Relaxed crystal structures

VZn (P4/mmm), relaxed in r2SCAN:
{"group": "P4/mmm", "cell": {"a": 2.598, "c": 4.104}, "sites": [["V", "1a", 0, 0, 0], ["Zn", "1d", 0.5, 0.5, 0.5]]}
